Relaxed surfaces of Li3Al3SiTe4Se4 (P2)

Miller indices refer to the conventional cell with roughly a = 6.1 Å, b = 10.7 Å, c = 6.2 Å, beta = 89.2°. A slab's termination, or an adsorbate's site, needn't be the most stable one. Unless it was free, the lattice is the bulk crystal's, which may come from another functional.

A (110) slab (6 Al, 6 Li, 8 Se, 2 Si and 8 Te atoms), relaxed in r2SCAN+rVV10 with the first 11 atoms held:
30
Lattice="6.264 0 0 -0.0748 12.2603 0 0 0 24.2246" pbc="T T F"
Se 4.429 3.206 10.489
Se 1.236 9.526 10.59
Al 3.095 1.33 11.18
Al 6.189 7.615 11.267
Te 4.556 11.558 11.76
Te 1.519 5.642 11.855
Li 6.227 3.444 12.369
Se 1.76 1.713 13.142
Se 4.878 8.028 13.252
Li -0.075 12.23 13.864
Li 3.095 6.35 14.004
Se 1.781 4.645 7.82
Li 0.463 6.662 7.877
Se 5.052 10.844 7.871
Li 0.06 3.067 8.712
Te 1.554 0.787 9.166
Te 4.498 7.153 9.348
Li 3.378 9.765 9.293
Al 2.986 5.015 9.743
Si 6.113 11.202 9.73
Te 1.504 10.022 14.288
Te 4.556 4.094 14.477
Al 3.07 1.992 15.12
Si -0.029 8.165 15.083
Al 3.525 10.461 15.768
Se 4.593 0.287 15.861
Al 0.368 4.368 15.878
Se 1.361 6.515 15.928
Te 4.767 8.627 17.058
Te 1.571 2.58 17.163

A (110) slab (12 Al, 12 Li, 16 Se, 4 Si and 16 Te atoms), relaxed in r2SCAN+rVV10 with the first 26 atoms held:
60
Lattice="12.2606 0 0 0.0765 12.5278 0 0 0 24.7387" pbc="T T F"
Al 1.349 3.161 10.408
Al 1.387 9.425 10.408
Al 7.615 0.028 10.494
Al 7.653 6.292 10.494
Te 11.569 1.638 10.988
Te 11.607 7.902 10.988
Te 5.671 4.71 11.083
Te 5.71 10.974 11.083
Li 3.444 0.016 11.597
Li 3.483 6.28 11.597
Se 1.741 4.493 12.369
Se 1.779 10.757 12.369
Se 8.036 1.337 12.479
Se 8.075 7.601 12.479
Li 12.23 0 13.091
Li 12.269 6.264 13.091
Li 6.369 3.131 13.232
Li 6.408 9.395 13.232
Te 10.112 4.644 13.609
Te 10.151 10.908 13.609
Te 4.156 1.569 13.743
Te 4.194 7.832 13.743
Al 2.15 3.119 14.307
Si 8.315 6.251 14.316
Al 2.188 9.383 14.307
Si 8.353 12.515 14.316
Se 4.389 4.091 7.012
Se 10.724 7.325 7.108
Se 11.074 1.328 7.162
Li 2.429 2.541 7.32
Li 3.297 6.059 7.921
Li 9.448 2.9 8.27
Te 7.286 7.857 8.444
Li 10.652 9.434 8.358
Te 0.915 11.003 8.408
Te 7.028 1.532 8.514
Te 0.882 4.85 8.484
Si 11.243 0.138 8.978
Al 5.027 3.133 9
Si 11.143 6.336 8.991
Al 5.379 8.921 9.631
Se 3.231 8.003 9.697
Se 3.15 1.751 9.77
Se 9.624 11.294 9.806
Se 9.554 4.933 9.929
Se 0.363 8.001 14.987
Se 0.329 1.678 15.073
Al 10.47 2.669 15.11
Al 4.525 5.755 15.146
Se 6.661 4.809 15.154
Se 6.712 11.081 15.188
Al 4.612 12.08 15.185
Al 10.68 9.361 15.699
Te 8.77 7.652 16.303
Te 8.684 1.391 16.376
Te 2.712 4.561 16.411
Te 2.761 10.884 16.426
Li 0.161 12.122 16.6
Li 0.718 8.688 17.393
Se 11.223 10.333 17.734

A (011) slab (6 Al, 6 Li, 8 Se, 2 Si and 8 Te atoms), relaxed in r2SCAN+rVV10 with the first 11 atoms held:
30
Lattice="6.0121 0 0 0.078 12.3858 0 0 0 24.1039" pbc="T T F"
Li 6.012 9.248 10.409
Li 2.967 2.808 10.555
Te 1.524 11.46 10.985
Te 4.513 5.036 11.053
Li 3.006 7.268 11.57
Se 4.55 9.142 12.534
Se 1.511 2.776 12.662
Al 3.045 10.945 13.045
Al 6.012 4.599 13.135
Te 4.488 0.608 13.602
Te 1.5 6.629 13.771
Se 4.526 5.845 7.097
Se 1.582 11.912 7.209
Te 4.515 9.702 8.112
Te 1.527 3.402 8.184
Al 3.323 7.43 8.219
Al 0.354 1.173 8.42
Al 5.961 5.338 8.936
Si 2.996 11.53 8.95
Se 4.305 0.918 9.476
Se 1.386 7.277 9.467
Si 2.956 2.47 14.477
Al 5.931 8.627 14.465
Se 1.438 10.517 14.757
Se 4.55 4.093 14.935
Li 0.283 0.311 15.606
Li 3.377 6.12 15.801
Te 1.908 2.159 16.629
Li 2.671 9.556 16.651
Te 4.922 8.203 16.758

A (10-1) slab (9 Al, 9 Li, 12 Se, 3 Si and 12 Te atoms), relaxed in r2SCAN+rVV10 with the first 15 atoms held:
45
Lattice="8.7362 0 0 0 10.6853 0 0 0 25.2143" pbc="T T F"
Te 6.411 9.034 11.44
Te 2.016 3.925 11.497
Te 6.366 3.925 11.45
Al 4.191 5.355 11.474
Li 8.559 5.595 11.474
Te 1.971 9.034 11.507
Al 8.559 10.52 11.474
Li 4.191 10.651 11.474
Se 8.638 1.131 13.496
Se 4.291 6.688 13.484
Li 6.287 2.261 13.629
Al 1.919 2.445 13.629
Si 6.287 7.805 13.629
Se 3.935 1.131 13.762
Se 8.283 6.688 13.774
Te 6.417 8.99 6.406
Te 2.271 3.823 6.689
Te 6.681 3.839 7.089
Te 2.227 9.052 7.181
Li 4.382 5.484 7.268
Li 8.439 10.341 7.477
Al 0.254 4.85 7.645
Al 4.619 10.028 7.661
Li 2.16 2.396 9.072
Se 0.039 6.685 9.143
Se 4.461 1.131 9.211
Al 6.484 2.46 9.284
Si 2.058 7.777 9.334
Se 8.516 1.174 9.483
Se 4.077 6.705 9.475
Te 1.815 9.064 15.597
Te 1.838 3.969 15.736
Al 8.361 5.345 15.781
Te 6.158 9.003 15.822
Al 4.018 10.49 15.77
Li 8.35 0.007 15.862
Te 6.129 3.991 15.886
Li 4.014 5.793 15.943
Si 1.847 7.416 17.425
Al 6.276 1.973 17.473
Se 4.139 1.018 17.819
Li 1.676 2.149 17.798
Se 8.555 6.593 17.835
Se 8.191 1.022 18.164
Se 3.647 6.785 18.346

A (101) slab (9 Al, 9 Li, 12 Se, 3 Si and 12 Te atoms), relaxed in r2SCAN+rVV10 with the first 15 atoms held:
45
Lattice="8.6282 0 0 0 10.6853 0 0 0 25.3875" pbc="T T F"
Li 6.561 2.261 11.529
Al 2.247 2.445 11.529
Te 0.112 3.925 11.519
Te 4.381 3.925 11.539
Si 6.561 7.805 11.529
Te 4.369 9.034 11.494
Te 0.124 9.034 11.563
Se 2.196 1.131 13.549
Se 6.498 6.688 13.529
Al 4.493 5.355 13.711
Li 0.179 5.595 13.711
Al 0.179 10.52 13.711
Li 4.493 10.651 13.711
Se 6.79 1.131 13.873
Se 2.489 6.688 13.893
Te 8.602 9.005 6.708
Te 4.269 4.004 6.755
Te 8.506 4.026 7.143
Te 4.189 9.119 7.129
Li 2.189 2.536 7.549
Al 6.25 2.941 7.734
Si 1.959 8.236 7.678
Li 4.379 5.465 9.11
Se 6.403 1.088 9.208
Li 0.023 10.465 9.154
Se 2.078 6.672 9.274
Al 4.351 10.506 9.34
Al 0.007 5.387 9.353
Se 6.634 6.713 9.517
Se 2.295 1.054 9.566
Al 6.728 2.468 15.89
Te 0.24 3.948 15.913
Te 4.591 3.948 15.885
Si 2.448 7.814 15.891
Te 0.24 9.007 15.855
Li 2.386 2.261 15.971
Te 4.69 8.966 15.998
Al 4.45 0.288 17.607
Al 0.08 5.827 17.682
Se 6.597 1.213 17.922
Li 4.995 5.882 17.855
Se 2.332 6.696 17.878
Li 0.358 0.015 18.036
Se 2.538 1.237 18.291
Se 7.069 6.61 18.937

A (10-1) slab (18 Al, 18 Li, 24 Se, 6 Si and 24 Te atoms), relaxed in r2SCAN+rVV10:
90
Lattice="8.7362 0 0 0 21.3707 0 0 0 27.2575" pbc="T T F"
Te 6.104 19.287 6.515
Te 2.4 15.138 6.734
Te 6.685 14.778 7.039
Li 4.688 16.741 7.167
Te 1.942 19.959 7.45
Al 0.215 15.752 7.63
Al 4.447 19.945 8.199
Li 7.872 19.717 8.431
Se 0.159 6.82 8.836
Li 2.385 13.218 8.805
Se 4.512 11.911 8.976
Al 6.389 13.212 9.143
Se 3.959 6.655 9.241
Se 8.56 12.133 9.328
Se 4.305 0.747 9.392
Se 8.663 17.412 9.419
Li 1.961 1.843 9.489
Si 1.854 18.613 9.545
Se 8.322 0.739 9.586
Se 3.978 17.714 9.619
Si 1.954 7.552 9.7
Al 6.285 1.798 9.968
Li 8.632 5.678 11.112
Te 6.433 9.207 11.142
Te 6.375 3.99 11.202
Al 4.128 5.377 11.241
Al 8.554 10.778 11.23
Li 4.314 10.997 11.197
Te 6.398 14.831 11.334
Te 2.007 3.858 11.419
Te 2.043 9.311 11.398
Te 2.079 14.827 11.43
Al 4.27 16.204 11.672
Li 8.568 16.372 11.759
Te 1.851 19.669 11.84
Te 6.345 19.772 11.824
Al 8.508 21.207 11.855
Li 4.043 21.269 11.855
Se 4.343 6.728 13.206
Si 6.344 7.862 13.233
Se 8.663 11.99 13.355
Se 8.306 6.704 13.476
Al 1.939 13.3 13.518
Li 6.356 13.255 13.53
Se 4.012 12.049 13.598
Se 8.561 1.364 13.659
Al 1.898 2.615 13.74
Li 6.217 2.57 13.727
Se 4.268 17.389 13.781
Se 3.911 1.305 13.903
Si 6.229 18.547 14.024
Se 8.23 17.413 14.051
Te 1.986 8.984 15.417
Te 6.228 9.087 15.433
Al 4.066 10.521 15.402
Li 8.53 10.584 15.402
Li 4.005 5.687 15.499
Al 8.303 5.519 15.586
Te 1.758 4.142 15.827
Te 1.83 14.543 15.838
Te 6.175 4.146 15.923
Te 1.794 19.997 15.859
Al 4.019 0.092 16.028
Al 8.445 16.062 16.016
Li 8.26 0.312 16.06
Te 6.198 14.675 16.056
Li 3.941 16.363 16.146
Te 6.141 19.892 16.115
Al 6.288 12.484 17.29
Se 8.595 7.029 17.639
Si 1.884 18.237 17.558
Si 1.983 7.928 17.713
Se 4.251 11.425 17.672
Se 3.911 6.727 17.838
Li 1.876 12.528 17.768
Se 4.013 1.448 17.93
Se 8.268 11.432 17.866
Se 8.614 17.34 18.017
Al 6.184 2.526 18.114
Se 8.061 1.225 18.282
Se 3.678 17.506 18.422
Li 1.452 2.533 18.453
Li 4.701 9.032 18.826
Al 8.126 9.26 19.059
Al 3.622 5.066 19.628
Te 1.895 9.273 19.808
Li 7.885 6.056 20.091
Te 5.888 4.093 20.219
Te 1.437 4.453 20.524
Te 6.469 8.602 20.742

A (101) slab (18 Al, 18 Li, 24 Se, 6 Si and 24 Te atoms), relaxed in r2SCAN+rVV10 with the first 44 atoms held:
90
Lattice="8.6282 0 0 0 21.3707 0 0 0 27.4222" pbc="T T F"
Li 6.561 2.261 11.529
Al 2.247 2.445 11.529
Te 0.112 3.925 11.519
Te 4.381 3.925 11.539
Si 6.561 7.805 11.529
Te 4.369 9.034 11.494
Li 6.561 12.946 11.529
Al 2.247 13.131 11.529
Te 0.112 14.61 11.519
Te 4.381 14.61 11.539
Si 6.561 18.491 11.529
Te 4.369 19.719 11.494
Te 0.124 9.034 11.563
Te 0.124 19.719 11.563
Se 2.196 1.131 13.549
Se 6.498 6.688 13.529
Se 2.196 11.816 13.549
Se 6.498 17.374 13.529
Al 4.493 5.355 13.711
Li 0.179 5.595 13.711
Al 0.179 10.52 13.711
Li 4.493 10.651 13.711
Al 4.493 16.04 13.711
Li 0.179 16.28 13.711
Al 0.179 21.205 13.711
Li 4.493 21.336 13.711
Se 6.79 1.131 13.873
Se 2.489 6.688 13.893
Se 6.79 11.816 13.873
Se 2.489 17.374 13.893
Li 2.426 2.261 15.893
Al 6.74 2.445 15.893
Te 0.246 3.925 15.903
Te 4.606 3.925 15.883
Si 2.426 7.805 15.893
Te 0.234 9.034 15.859
Te 4.617 9.034 15.928
Li 2.426 12.946 15.893
Al 6.74 13.131 15.893
Te 0.246 14.61 15.903
Te 4.606 14.61 15.883
Si 2.426 18.491 15.893
Te 0.234 19.719 15.859
Te 4.617 19.719 15.928
Te 4.304 14.664 6.776
Te 8.588 19.648 6.818
Te 8.542 14.781 7.145
Te 4.225 19.832 7.27
Li 2.192 13.397 7.709
Al 6.315 13.709 7.793
Si 1.991 19.001 7.767
Se 1.969 6.582 8.547
Li 4.377 16.311 9.016
Li 8.521 0.03 9.16
Se 6.368 1.321 9.242
Se 6.642 11.756 9.166
Al 4.47 0.038 9.426
Li 4.103 5.528 9.371
Al 0.062 16.141 9.372
Se 2.103 17.393 9.372
Se 6.67 6.72 9.518
Li 1.892 8.864 9.492
Se 2.369 11.66 9.536
Se 6.651 17.371 9.54
Se 2.315 1.163 9.562
Al 0.265 5.805 9.813
Al 4.585 11.037 9.887
Al 4.401 0.351 17.535
Al 0.093 16.491 17.61
Se 6.618 0.974 17.886
Se 2.336 6.686 17.882
Se 6.671 11.849 17.86
Se 2.317 17.406 17.904
Li 7.095 19.549 17.931
Se 6.884 6.707 18.05
Al 4.517 10.723 17.997
Al 0.296 5.456 18.05
Li 4.884 16.213 18.052
Se 2.619 12.006 18.18
Se 2.344 1.071 18.257
Li 0.466 10.715 18.263
Li 4.61 5.626 18.406
Se 7.018 17.267 18.875
Al 2.672 3.024 19.63
Li 6.795 2.712 19.714
Si 6.996 8.316 19.656
Te 4.762 9.147 20.152
Te 0.444 4.096 20.278
Te 4.683 3.979 20.646
Te 0.398 8.963 20.604
